Relaxed structures from a DFT study of Se on O's site in SiO2 (P3221)

They can include metastable forms and reference structures, such as a clean host or a free molecule. Learned potentials proposed many of the starting structures, and made any amorphous part.

A periodic cell (O95SeSi48, charge -2), relaxed in HSE06:
144
Lattice="-12.2981 4.2602 0 -2.4596 -12.7805 0 7.3788 4.2602 10.8321" pbc="T T T"
Si -6.067 -10.536 0.012
Si -13.46 -6.331 0.043
Si -8.53 2.224 0.003
Si -10.767 -1.695 0.276
O -12.063 2.369 0.41
O -7.177 -5.991 0.649
O -4.674 -1.797 0.626
O -4.62 -10.303 0.672
O -12.047 -6.042 0.741
O -2.215 -6.016 0.723
O -7.085 2.423 0.669
O -2.18 -11.174 1.146
O -4.704 -6.754 1.051
O -2.206 -2.564 1.057
O -11.991 -2.347 1.134
O -9.584 1.794 1.137
O -9.582 -6.77 1.197
O -7.156 -2.445 1.157
O -4.62 1.726 1.151
O -9.57 -1.288 1.274
Si -11.091 2.029 1.648
Si -3.596 -10.814 1.811
Si -6.131 -6.49 1.766
Si -1.134 -6.468 1.821
Si -3.629 -2.286 1.752
Si -6.057 1.991 1.835
Si -11.008 -6.527 1.877
Si -8.472 -2.171 2.035
O -4.11 -3.654 2.442
O 0.736 -3.552 2.433
O -6.576 -7.859 2.483
O -1.579 -7.864 2.501
O -9.069 -3.604 2.464
O -6.542 0.621 2.522
O -1.653 0.602 2.478
O -11.531 -7.889 2.553
O 1.126 -0.951 2.613
O -3.465 -9.639 2.903
O -6.011 -5.346 2.912
O -3.521 -1.157 2.893
O -5.966 3.174 2.911
O -10.907 -5.384 3.016
O -1.094 -5.35 2.984
O -8.129 -1.319 3.343
Si 2.083 -0.011 3.502
Si -7.511 -8.509 3.65
Si -2.569 -8.504 3.605
Si -9.963 -4.243 3.639
Si -5.068 -4.241 3.6
Si -0.146 -4.209 3.602
Si -2.629 -0.019 3.597
Si -7.372 0.035 3.785
O 1.177 1.176 4.126
O -3.527 -7.37 4.23
O -8.397 -7.299 4.247
O -3.562 1.156 4.155
O -10.903 -3.113 4.302
O -5.93 -3.054 4.256
O -1.081 -3.087 4.259
O -8.439 1.1 4.286
O 0.815 -4.851 4.726
O -9.603 3.386 4.669
O -1.704 -9.135 4.809
O -4.169 -4.906 4.762
O -8.974 -4.83 4.767
O -1.775 -0.649 4.811
O -4.071 3.622 4.758
O -6.345 -0.49 4.911
Si -3.627 -6.272 5.409
Si -8.503 -6.222 5.436
Si 1.317 -6.212 5.418
Si -3.566 2.218 5.382
Si 1.24 2.209 5.361
Si -8.644 2.287 5.413
Si -5.984 -1.958 5.455
Si -1.193 -2.008 5.453
O 2.752 2.364 5.884
O -2.057 2.468 5.924
O -7.054 -6.042 6.116
O -2.177 -6.005 6.057
O -4.543 -1.828 6.133
O -9.544 -1.707 6.084
O 0.233 -1.716 6.112
Se -6.923 3.14 6.256
O 2.639 -2.686 6.498
O -7.072 -2.476 6.531
O -4.611 -6.792 6.576
O 0.29 -6.675 6.573
O -2.143 -2.629 6.585
O -4.399 1.573 6.567
O 0.323 1.705 6.585
O -7.077 6.222 6.617
Si 3.712 2.072 7.143
Si -1.168 -6.486 7.221
Si 1.278 -2.285 7.208
Si -8.503 -2.201 7.207
Si -1.167 1.955 7.181
Si -6.056 -6.578 7.261
Si -3.558 -2.35 7.302
O -1.659 -7.881 7.844
O -4.13 -3.768 7.833
O -9.025 -3.576 7.862
O 0.698 -3.618 7.905
O -1.746 0.631 7.857
O 3.204 0.791 7.947
O -4.084 4.811 7.902
O -6.25 0.376 8.033
Si -4.828 1.21 8.099
O 3.657 3.333 8.157
O 1.456 -1.153 8.343
O -1.087 3.157 8.266
O -5.984 -5.474 8.438
O -1.122 -5.406 8.413
O 3.9 -5.346 8.359
O -3.446 -1.332 8.501
O -5.283 2.626 8.832
Si 2.264 -8.518 8.914
Si -5.042 -4.312 9.036
Si 2.317 0.011 9.025
Si -2.85 0.186 9.043
Si -0.153 4.248 8.97
Si -0.196 -4.259 9.071
Si -7.41 -0.019 9.056
Si -4.839 4.121 9.158
O 3.965 -3.085 9.627
O -6.055 5.096 9.618
O 1.422 -7.398 9.697
O -5.948 -3.138 9.669
O 1.303 1.046 9.732
O -1.072 5.379 9.661
O -1.141 -3.168 9.75
O 5.602 3.394 9.942
O -2.796 1.52 10.094
O 0.773 3.59 10.114
O -4.093 -4.899 10.198
O 0.781 -4.909 10.187
O -1.836 -0.642 10.156
O 3.285 -0.604 10.159
O -6.69 -0.689 10.345
O -3.84 3.97 10.429
Si 6.148 2.066 10.66
Si -1.268 -1.954 10.819
Si 3.768 -1.998 10.799
Si 1.242 2.224 10.821

A periodic cell (O95SeSi48, charge -1, net moment 1 μB), relaxed in HSE06:
144
Lattice="-12.2981 4.2602 0 -2.4596 -12.7805 0 7.3788 4.2602 10.8321" pbc="T T T"
Si -8.568 -6.26 0.029
Si -3.608 -6.207 0
Si -6.133 -2.02 0.063
Si -8.58 2.22 0.05
Se -11.939 3.365 0.291
O -4.64 -10.347 0.499
O -7.08 2.437 0.629
O -7.117 -6.015 0.682
O -2.175 -5.96 0.681
O -11.954 -5.911 0.672
O -9.555 -1.73 0.668
O -4.714 -1.781 0.762
O -2.137 -10.783 1.078
O -4.64 -6.722 1.129
O -12.014 -2.508 1.116
O -9.565 -6.792 1.182
O -7.149 -2.581 1.178
O -2.24 -2.629 1.161
O -9.492 1.685 1.241
O -4.618 1.756 1.151
Si -3.619 -10.715 1.692
Si -11.023 -6.535 1.83
Si -6.082 -6.517 1.811
Si -1.138 -6.473 1.807
Si -8.58 -2.258 1.835
Si -6.078 1.977 1.799
Si -3.64 -2.284 1.854
Si -11.036 1.742 1.869
O -11.627 -7.911 2.403
O -6.58 -7.909 2.445
O -1.668 -7.858 2.434
O -1.629 0.702 2.399
O -9.152 -3.623 2.461
O -6.552 0.602 2.49
O -4.167 -3.626 2.563
O -3.641 -9.554 2.818
O -11.067 0.353 2.831
O -5.999 3.117 2.942
O -10.923 -5.457 3.026
O -6.004 -5.427 2.997
O -1.003 -5.378 2.972
O -8.426 -1.163 3.002
O -3.47 -1.119 2.954
O 1.435 -1.37 3.074
Si -2.641 -8.516 3.532
Si -7.521 -8.534 3.598
Si -10.02 -4.281 3.644
Si -7.5 -0.014 3.642
Si -2.522 0.029 3.554
Si -10.047 4.152 3.57
Si -5.096 -4.292 3.689
Si -0.026 -4.326 3.721
O -8.457 -7.396 4.248
O -3.535 -7.383 4.239
O -0.966 -3.106 4.223
O 1.21 0.985 4.166
O -3.473 1.146 4.218
O -10.954 -3.165 4.332
O -6.062 -3.191 4.349
O -8.401 1.138 4.3
O -1.741 -9.253 4.646
O -1.568 -0.587 4.696
O -9.027 3.681 4.747
O -9.025 -4.881 4.761
O -4.154 -4.921 4.837
O -6.578 -0.663 4.8
O -4.126 3.623 4.757
O 0.6 -4.998 5.052
Si 1.232 2.142 5.279
Si -8.525 -6.27 5.402
Si -3.612 -6.313 5.439
Si -1.075 -1.97 5.356
Si -3.592 2.241 5.386
Si -8.509 2.306 5.401
Si 1.252 -6.367 5.547
Si -6.099 -2.04 5.479
O 2.748 2.293 5.782
O -7.068 -6.042 6.033
O -7.05 2.593 6.028
O -2.159 -6.097 6.091
O -4.634 -1.826 6.102
O 0.347 -1.722 6.067
O -2.162 2.489 6.08
O -9.587 -1.842 6.172
O -2.119 -2.43 6.497
O -4.622 1.706 6.502
O 0.307 1.766 6.548
O -4.628 -6.859 6.562
O -7.107 -2.5 6.649
O 2.802 -2.447 6.585
O -7.094 6.056 6.559
O 0.277 -6.936 6.692
Si 3.69 2.042 7.057
Si -6.054 -6.474 7.212
Si -3.545 -2.251 7.214
Si 1.345 -2.211 7.227
Si -6.058 2.013 7.157
Si -1.136 1.994 7.223
Si -1.168 -6.55 7.281
Si -8.547 -2.276 7.326
O -6.661 0.649 7.756
O -3.919 -3.638 7.921
O 0.823 -3.572 7.911
O -1.611 0.607 7.883
O 3.245 0.744 7.895
O 3.561 3.381 7.935
O -1.718 -7.882 7.978
O 3.26 -7.895 8.037
O -4.162 5.002 7.952
O -5.893 -5.232 8.205
O -1.061 -5.346 8.346
O -3.503 -1.099 8.344
O -5.914 3.082 8.341
O 3.838 -5.37 8.438
O 1.414 -1.074 8.369
O -1.081 3.095 8.396
Si 2.027 -8.502 8.894
Si -4.964 -4.207 9.025
Si -0.153 -4.209 9.025
Si -2.58 0.018 9.031
Si -7.511 0.065 8.993
Si 2.327 0.07 9.031
Si -5.089 4.271 9.044
Si -0.205 4.247 9.097
O 1.18 -7.296 9.548
O -5.793 -2.929 9.578
O -3.503 1.18 9.646
O -1.104 -3.078 9.665
O 3.869 -3.055 9.663
O 1.363 1.171 9.695
O -6.177 5.259 9.671
O -1.172 5.368 9.703
O -6.48 -0.48 10.103
O 4.96 3.312 10.058
O -4.093 -4.901 10.195
O 0.737 -4.828 10.219
O -1.703 -0.611 10.23
O 3.257 -0.566 10.184
O -4.132 3.657 10.183
O 0.708 3.626 10.276
Si 5.956 2.224 10.721
Si 1.24 -6.253 10.776
Si -5.99 -1.861 10.77
Si -3.614 2.282 10.823

A periodic cell (O95SeSi48), relaxed in HSE06:
144
Lattice="-12.2981 4.2602 0 -2.4596 -12.7805 0 7.3788 4.2602 10.8321" pbc="T T T"
Si -8.562 -6.255 0.005
Si -11.015 -1.979 0.01
Si -6.122 -2.006 0.013
Si -8.47 2.225 0.009
O -4.617 -10.321 0.502
Se -11.898 3.146 0.498
O -6.995 2.462 0.606
O -11.984 -5.974 0.687
O -7.114 -6.024 0.664
O -2.189 -5.991 0.66
O -4.687 -1.77 0.693
O -9.577 -1.726 0.681
O -2.162 -10.902 1.126
O -4.65 -6.734 1.144
O -2.284 -2.688 1.135
O -12.031 -2.51 1.142
O -9.557 -6.803 1.153
O -7.134 -2.499 1.162
O -9.355 1.64 1.236
O -4.568 1.77 1.186
Si -3.647 -10.738 1.721
Si -10.995 -6.538 1.826
Si -6.101 -6.529 1.812
Si -1.179 -6.519 1.798
Si -3.685 -2.306 1.832
Si -8.569 -2.232 1.83
Si -6.035 1.986 1.813
Si -10.793 1.884 1.927
O -1.703 -7.904 2.422
O -11.477 0.513 2.404
O -1.688 0.668 2.386
O -11.552 -7.92 2.451
O -6.595 -7.92 2.455
O -9.086 -3.613 2.47
O -4.235 -3.647 2.513
O -6.545 0.608 2.473
O -3.655 -9.595 2.86
O -3.493 -1.164 2.946
O -10.888 -5.44 2.999
O -6.055 -5.438 2.999
O -1.088 -5.424 2.981
O -8.463 -1.109 2.984
O -6.007 3.115 2.965
O 1.655 -1.416 3.213
Si -7.522 -8.539 3.623
Si -2.659 -8.537 3.552
Si -9.981 -4.274 3.633
Si -0.129 -4.293 3.599
Si -7.499 0.009 3.631
Si -2.568 0.002 3.556
Si -5.144 -4.295 3.668
Si -9.909 4.197 3.677
O -1.028 -3.116 4.221
O 1.282 0.977 4.215
O -3.521 1.111 4.225
O -8.448 -7.401 4.285
O -3.541 -7.392 4.252
O -10.929 -3.156 4.296
O -6.085 -3.171 4.327
O -8.401 1.18 4.271
O -1.742 -9.261 4.659
O -1.596 -0.605 4.692
O -9.016 -4.883 4.77
O -4.188 -4.915 4.808
O 0.805 -4.899 4.764
O -6.596 -0.649 4.795
O -4.133 3.599 4.775
O -8.904 3.738 4.854
Si 1.251 2.156 5.317
Si -8.522 -6.265 5.429
Si -3.629 -6.292 5.424
Si 1.305 -6.274 5.431
Si -1.111 -1.982 5.369
Si -3.592 2.215 5.394
Si -8.466 2.296 5.437
Si -6.107 -2.029 5.466
O 2.756 2.356 5.838
O 0.332 -1.757 6.042
O -2.137 2.462 6.036
O -7.071 -6.03 6.077
O -2.176 -6.023 6.059
O -9.548 -1.776 6.095
O -4.639 -1.818 6.087
O -7.004 2.499 6.067
O -2.141 -2.443 6.519
O -4.621 -6.83 6.575
O 0.286 -6.743 6.583
O -7.102 -2.497 6.644
O 2.797 -2.461 6.573
O -4.572 1.676 6.555
O 0.317 1.739 6.562
O -7.092 6.067 6.59
Si 3.695 2.029 7.1
Si -6.053 -6.501 7.235
Si -1.165 -6.492 7.224
Si -3.575 -2.244 7.22
Si 1.333 -2.238 7.208
Si -6.017 1.942 7.206
Si -1.135 1.992 7.209
Si -8.559 -2.257 7.276
O -6.609 0.582 7.821
O -1.667 -7.872 7.875
O 3.21 -7.884 7.946
O -3.985 -3.628 7.927
O 0.814 -3.611 7.872
O -1.635 0.627 7.893
O 3.228 0.704 7.882
O -4.148 4.944 7.936
O 3.575 3.309 8.072
O -5.912 -5.315 8.31
O -1.07 3.133 8.343
O 3.811 -5.387 8.423
O -1.09 -5.348 8.357
O -3.526 -1.095 8.353
O 1.387 -1.106 8.354
O -5.91 3.032 8.379
Si 2.065 -8.491 8.91
Si -4.976 -4.236 9.047
Si -0.156 -4.215 9.013
Si -7.526 0.017 9.02
Si -2.602 0.028 9.036
Si 2.302 0.035 9.018
Si -5.084 4.238 9.035
Si -0.145 4.264 9.011
O 1.205 -7.306 9.576
O -1.094 -3.064 9.633
O -6.173 5.268 9.619
O 3.851 -3.092 9.665
O -5.883 -3.044 9.652
O 1.343 1.139 9.686
O -3.529 1.188 9.659
O -1.087 5.398 9.653
O 5.179 3.425 10.088
O -4.087 -4.906 10.226
O 0.735 -4.831 10.21
O -6.544 -0.564 10.158
O -1.717 -0.604 10.228
O 3.237 -0.599 10.169
O 0.765 3.636 10.185
O -4.158 3.674 10.227
Si 5.926 2.156 10.722
Si 1.26 -6.238 10.786
Si 3.747 -1.977 10.826
Si -6.033 -1.936 10.818

A periodic cell (O95SeSi48, charge +1, net moment 1 μB), relaxed in HSE06:
144
Lattice="-12.2981 4.2602 0 -2.4596 -12.7805 0 7.3788 4.2602 10.8321" pbc="T T T"
Si -13.47 -6.265 0.016
Si -8.517 -6.275 0.027
Si -1.207 -2.022 0.095
O -4.608 -10.312 0.631
O -12.002 -6.029 0.623
O -2.14 -6.04 0.643
O -4.571 -1.761 0.649
O -9.487 -1.672 0.559
O -11.99 2.455 0.595
O -7.071 -6.039 0.693
O -7.079 2.497 0.674
O -7.057 -2.458 1.136
O -11.929 -2.404 1.113
O -9.541 1.72 1.126
O -2.162 -11.046 1.18
O -9.538 -6.764 1.172
O -4.595 -6.741 1.171
O -4.613 1.753 1.159
O -2.125 -2.343 1.372
Si -8.527 -2.207 1.746
Si -3.621 -10.78 1.809
Si -11.001 -6.515 1.788
Si -6.042 -6.524 1.831
Si -1.087 -6.519 1.765
Si -10.992 1.981 1.775
Si -6.056 1.999 1.823
Si -3.636 -2.186 1.886
O -1.492 -7.972 2.348
O -9.103 -3.586 2.349
O -11.504 -7.897 2.436
O -11.522 0.613 2.437
O -6.523 -7.907 2.502
O -4.149 -3.587 2.49
O -6.573 0.625 2.476
O -1.716 0.668 2.516
O -3.521 -9.595 2.907
O -10.955 -5.368 2.92
O -8.463 -1.121 2.936
O 1.38 -1.143 2.916
O -5.965 -5.409 3.003
O -1.058 -5.439 2.974
O -3.661 -1.057 3.032
O -5.95 3.116 2.986
Si -2.488 -8.517 3.484
Si -10.019 -4.209 3.52
Si -7.493 -8.517 3.634
Si -0.136 -4.27 3.61
Si -5.083 -4.225 3.627
Si -7.532 0.003 3.614
Si -9.994 4.257 3.576
Si -2.652 0.028 3.664
O -3.32 -7.216 4.003
O -8.438 -7.361 4.236
O -10.938 -3.08 4.202
O -8.47 1.148 4.243
O 1.363 1.151 4.193
O -1.09 -3.15 4.262
O -6.031 -3.132 4.309
O -3.567 1.163 4.345
O -1.697 -9.131 4.744
O -9.071 -4.835 4.664
O 0.804 -4.867 4.779
O -4.099 -4.82 4.791
O -6.628 -0.631 4.79
O -1.71 -0.648 4.781
O -9.082 3.642 4.754
O -4.123 3.673 4.845
Si -3.349 -6.155 5.193
Si -8.6 -6.204 5.337
Si 1.347 -6.252 5.391
Si -1.175 -2.026 5.418
Si 1.28 2.249 5.366
Si -8.561 2.263 5.404
Si -6.091 -1.992 5.454
Si -3.66 2.267 5.502
O -7.157 -5.882 6.027
O -2.002 -5.936 6.01
O -9.489 -1.786 6.024
O 2.713 2.504 6.041
O 0.27 -1.764 6.07
O -4.628 -1.747 6.08
O -7.115 2.505 6.073
O -2.21 2.496 6.177
O 0.268 1.724 6.501
O -7.126 6.082 6.505
O 0.384 -6.772 6.584
O -7.063 -2.498 6.637
O -2.182 -2.541 6.57
O 2.733 -2.5 6.558
Se -4.487 -7.455 6.709
O -4.676 1.814 6.662
Si -1.058 -6.506 7.221
Si -8.541 -2.28 7.234
Si -3.624 -2.27 7.227
Si 1.291 -2.248 7.22
Si 3.727 2.012 7.19
Si -6.438 -6.442 7.326
Si -1.128 1.945 7.252
Si -6.165 1.968 7.258
O -1.665 -7.877 7.814
O -6.663 0.552 7.833
O 3.258 0.617 7.839
O -9.061 -3.673 7.856
O -4.164 -3.657 7.858
O 0.79 -3.628 7.878
O -1.633 0.56 7.876
O -4.674 5.035 7.899
O -6.058 -5.368 8.421
O -1.046 -5.409 8.391
O 3.772 -5.438 8.411
O -3.524 -1.173 8.404
O 1.38 -1.125 8.374
O -0.957 3.045 8.425
O 3.799 3.119 8.357
O -6.176 3.014 8.492
Si 2.298 -8.551 9.017
Si -0.12 -4.257 9.045
Si -7.574 -0.037 9.031
Si -2.58 -0.035 9.041
Si 2.337 -0.001 9.014
Si -0.057 4.241 9.028
Si -5.069 -4.243 9.051
Si -5.312 4.202 9.131
O 1.379 -7.409 9.676
O -6.014 -3.128 9.694
O -1.065 -3.136 9.702
O 3.819 -3.138 9.68
O -3.496 1.136 9.652
O 1.421 1.152 9.666
O -1.019 5.377 9.656
O 6.063 0.961 9.946
O -4.112 3.645 10.05
O 5.695 3.562 10.149
O -4.128 -4.923 10.16
O 0.811 -4.895 10.191
O -6.627 -0.641 10.189
O -1.65 -0.637 10.208
O 3.268 -0.631 10.171
O 0.907 3.674 10.174
Si 1.312 -6.283 10.829
Si 3.78 -2.007 10.827
Si -3.561 2.304 10.759
Si 1.359 2.268 10.826
Si -1.134 6.492 10.831

A periodic cell (O95SeSi48, charge +2, net moment 2 μB), relaxed in HSE06:
144
Lattice="-12.2981 4.2602 0 -2.4596 -12.7805 0 7.3788 4.2602 10.8321" pbc="T T T"
Si -10.973 -1.998 0.024
Si -6.033 -2.043 0.004
Si -1.153 -1.99 0.046
Si -8.516 2.246 -0.001
O -2.168 -6.182 0.414
O -4.612 -10.28 0.589
O -11.981 -6.001 0.621
O -7.07 -6.045 0.623
O -4.52 -1.917 0.621
O -12.035 2.805 0.557
O -9.513 -1.769 0.666
O -7.118 2.463 0.75
O -2.151 -11.008 1.131
O -9.528 -6.828 1.099
O -4.611 -6.782 1.136
O -9.624 1.765 1.087
O -4.616 1.786 1.126
O -12.003 -2.381 1.216
O -7.018 -2.445 1.215
O -1.985 -2.644 1.473
Si -10.97 -6.552 1.747
Si -1.232 -6.476 1.684
Si -11.038 2.18 1.678
Si -3.601 -10.724 1.764
Si -6.065 -6.531 1.785
Si -8.498 -2.239 1.822
Si -6.039 1.992 1.849
Si -3.653 -2.241 1.913
O 0.432 -3.414 2.138
O -11.531 -7.915 2.397
O -6.582 -7.889 2.468
O -1.659 -7.758 2.527
O -9.003 -3.617 2.478
O -6.479 0.587 2.528
O -1.664 0.699 2.464
O -1.41 -5.148 2.637
O -4.045 -3.615 2.609
Si -1.076 -3.601 2.652
O -3.53 -9.573 2.883
O -10.856 -5.446 2.913
O -5.978 -5.376 2.911
O -3.532 -1.03 2.928
O -8.464 -1.093 2.976
O 1.371 -1.128 2.956
O -5.953 3.101 3.011
Si -7.51 -8.502 3.635
Si -2.624 -8.467 3.611
Si -9.942 -4.32 3.575
Si -7.465 -0.009 3.649
Si -2.623 0.131 3.618
Si -9.986 4.292 3.587
Si -5.093 -4.284 3.671
O -1.33 -2.968 4.085
O -10.95 -3.214 4.231
O 1.36 1.155 4.224
O -8.479 -7.375 4.253
O -3.597 -7.375 4.276
O -6.029 -3.117 4.252
O -8.405 1.16 4.261
O -3.579 1.24 4.256
Se 1.384 -4.414 4.638
O -9.05 3.664 4.74
O -1.706 -9.131 4.756
O -9.049 -4.892 4.781
O -1.721 -0.508 4.795
O -4.127 3.716 4.833
O -4.214 -4.907 4.857
O -6.671 -0.685 4.876
Si -8.538 -6.277 5.428
Si -1.243 -1.931 5.354
Si -8.516 2.308 5.406
Si 1.275 2.268 5.391
Si 1.424 -6.561 5.528
Si -3.669 -6.295 5.465
Si -6.066 -2.056 5.469
Si -3.629 2.324 5.462
O 0.266 -1.849 5.907
O -4.596 -1.765 6.045
O 2.743 2.508 6.012
O -7.086 -6.018 6.07
O -2.201 -6.036 6.076
O -2.173 2.527 6.11
O -7.104 2.555 6.111
O -9.446 -2.228 6.199
O -2.161 -2.491 6.539
O 2.707 -2.503 6.491
O -4.646 -6.815 6.633
O 0.246 -6.748 6.555
O -4.644 1.8 6.6
O 0.285 1.752 6.555
O -7.096 6.027 6.587
O -6.952 -2.668 6.674
Si 1.248 -2.245 7.14
Si -6.102 -6.514 7.248
Si -1.209 -6.525 7.238
Si -3.606 -2.258 7.224
Si -1.152 1.997 7.242
Si 3.729 2.012 7.184
Si -6.096 2.017 7.254
Si -8.377 -2.508 7.387
O 0.759 -3.646 7.772
O 3.204 0.645 7.847
O -1.658 -7.921 7.875
O -4.103 -3.648 7.856
O -6.631 0.624 7.852
O -1.689 0.622 7.881
O -4.227 4.923 7.907
O -8.839 -3.834 8.174
O 1.294 -1.099 8.259
O 3.773 3.164 8.317
O 3.895 -5.511 8.373
O -5.997 -5.391 8.399
O -1.088 -5.402 8.378
O -3.534 -1.145 8.384
O -6.033 3.111 8.441
O -1.03 3.08 8.433
Si -5.036 -4.26 9.02
Si -0.145 -4.245 8.981
Si -7.54 -0.047 9.002
Si -2.612 -0.002 9.047
Si 2.262 -0.02 8.971
Si 2.232 -8.576 9.111
Si -5.08 4.235 9.072
Si -0.092 4.223 9.057
O 1.352 -7.338 9.617
O 3.699 -3.243 9.585
O -1.062 -3.082 9.595
O -5.967 -3.113 9.661
O -3.555 1.116 9.727
O 1.348 1.089 9.694
O -1.018 5.36 9.713
O -6.016 5.336 9.836
O 0.796 -4.845 10.143
O 3.19 -0.715 10.088
O -4.09 -4.896 10.166
O -6.588 -0.605 10.177
O -1.67 -0.616 10.204
O -4.085 3.639 10.183
O 0.896 3.618 10.191
O 5.308 3.473 10.429
Si 3.696 -2.104 10.721
Si 1.3 -6.226 10.797
Si -6.055 -1.987 10.812
Si -1.143 -2.013 10.8

A periodic cell (O95SeSi48, charge +1, net moment 1 μB), relaxed in HSE06:
144
Lattice="-12.2981 4.2602 0 -2.4596 -12.7805 0 7.3788 4.2602 10.8321" pbc="T T T"
Si -6.021 -2.057 0.019
Si -10.965 -1.997 0.031
Si -8.507 2.243 0.008
Si -1.153 -1.998 0.07
O -2.165 -6.232 0.387
O -12.033 2.831 0.55
O -4.604 -10.281 0.59
O -7.08 -6.053 0.643
O -11.983 -5.972 0.613
O -4.512 -1.917 0.638
O -9.5 -1.778 0.659
O -7.105 2.448 0.754
O -2.143 -10.997 1.126
O -9.543 -6.852 1.076
O -4.613 -6.783 1.133
O -9.622 1.802 1.098
O -4.603 1.787 1.124
O -7.017 -2.481 1.211
O -12.005 -2.355 1.218
O -1.978 -2.645 1.476
Si -10.977 -6.549 1.735
Si -1.238 -6.464 1.679
Si -11.047 2.196 1.678
Si -3.592 -10.718 1.764
Si -6.06 -6.532 1.795
Si -8.491 -2.241 1.828
Si -3.623 -2.24 1.921
Si -6.025 1.974 1.854
O 0.428 -3.405 2.09
O -11.566 -7.909 2.365
O -6.568 -7.893 2.479
O -1.647 -7.753 2.528
O -9.013 -3.612 2.483
O -6.449 0.57 2.532
O -1.65 0.711 2.476
O -1.484 -5.13 2.593
O -4.055 -3.602 2.617
Si -1.03 -3.621 2.709
O -3.52 -9.561 2.877
O -10.835 -5.466 2.91
O -5.961 -5.382 2.924
O -3.518 -1.016 2.931
O -8.436 -1.083 2.951
O 1.347 -1.115 2.959
O -5.936 3.093 3.008
Si -7.503 -8.51 3.639
Si -2.612 -8.458 3.611
Si -9.949 -4.317 3.587
Si -2.617 0.143 3.627
Si -9.997 4.3 3.578
Si -5.082 -4.282 3.682
Si -7.471 0.004 3.652
O -1.417 -2.859 4.041
O -10.976 -3.266 4.248
O -8.343 1.223 4.231
O 1.353 1.166 4.217
O -3.582 1.258 4.247
O -8.478 -7.391 4.254
O -3.59 -7.369 4.272
O -6.031 -3.13 4.271
Se 1.099 -4.499 4.661
O -9.04 3.694 4.719
O -1.71 -9.129 4.763
O -9.019 -4.906 4.759
O -1.729 -0.455 4.836
O -4.122 3.72 4.845
O -4.194 -4.906 4.865
O -6.683 -0.687 4.879
Si -8.53 -6.283 5.421
Si -1.244 -1.898 5.353
Si -8.505 2.331 5.39
Si 1.274 2.269 5.393
Si 1.381 -6.522 5.502
Si -3.644 -6.296 5.469
Si -6.081 -2.055 5.475
Si -3.632 2.323 5.468
O 0.263 -1.816 5.905
O -4.606 -1.758 6.047
O 2.741 2.496 6.015
O -2.178 -6.065 6.083
O -7.076 -6.032 6.065
O -2.178 2.525 6.122
O -7.087 2.6 6.098
O -9.466 -2.329 6.173
O -2.161 -2.471 6.537
O 2.749 -2.416 6.521
O 0.277 -6.867 6.608
O -4.633 -6.821 6.628
O -4.648 1.795 6.604
O 0.281 1.753 6.557
O -7.09 6.03 6.581
O -6.955 -2.668 6.686
Si 1.267 -2.235 7.114
Si -1.169 -6.558 7.238
Si -6.089 -6.52 7.241
Si -3.608 -2.251 7.217
Si -6.107 2.033 7.245
Si 3.736 2.01 7.183
Si -1.154 1.992 7.25
Si -8.409 -2.525 7.356
O -4.097 -3.647 7.845
O 0.784 -3.627 7.773
O -6.66 0.643 7.835
O 3.216 0.642 7.847
O -1.679 -7.926 7.902
O -1.695 0.617 7.887
O -4.218 4.92 7.903
O -8.81 -3.841 8.206
O 3.863 -5.509 8.329
O 1.279 -1.089 8.251
O 3.784 3.159 8.317
O -5.978 -5.399 8.392
O -1.057 -5.408 8.36
O -3.542 -1.147 8.387
O -6.025 3.115 8.443
O -1.033 3.065 8.449
Si -5.017 -4.268 9.013
Si -0.12 -4.248 8.962
Si -7.568 -0.059 8.968
Si 2.265 -0.03 8.96
Si 2.245 -8.584 9.114
Si -2.615 -0.01 9.054
Si -5.069 4.237 9.074
Si -0.098 4.209 9.08
O 1.361 -7.349 9.624
O 3.672 -3.271 9.583
O -1.046 -3.097 9.593
O -5.944 -3.133 9.673
O -3.557 1.103 9.744
O 1.371 1.086 9.698
O -1.033 5.332 9.746
O -5.995 5.336 9.845
O -4.054 -4.906 10.143
O 0.813 -4.849 10.134
O 3.196 -0.735 10.073
O -6.601 -0.628 10.13
O -1.667 -0.633 10.2
O -4.061 3.634 10.167
O 0.893 3.602 10.21
O 5.301 3.457 10.436
Si 3.694 -2.125 10.709
Si 1.31 -6.23 10.791
Si -6.052 -1.985 10.797
Si -1.141 -2.03 10.796
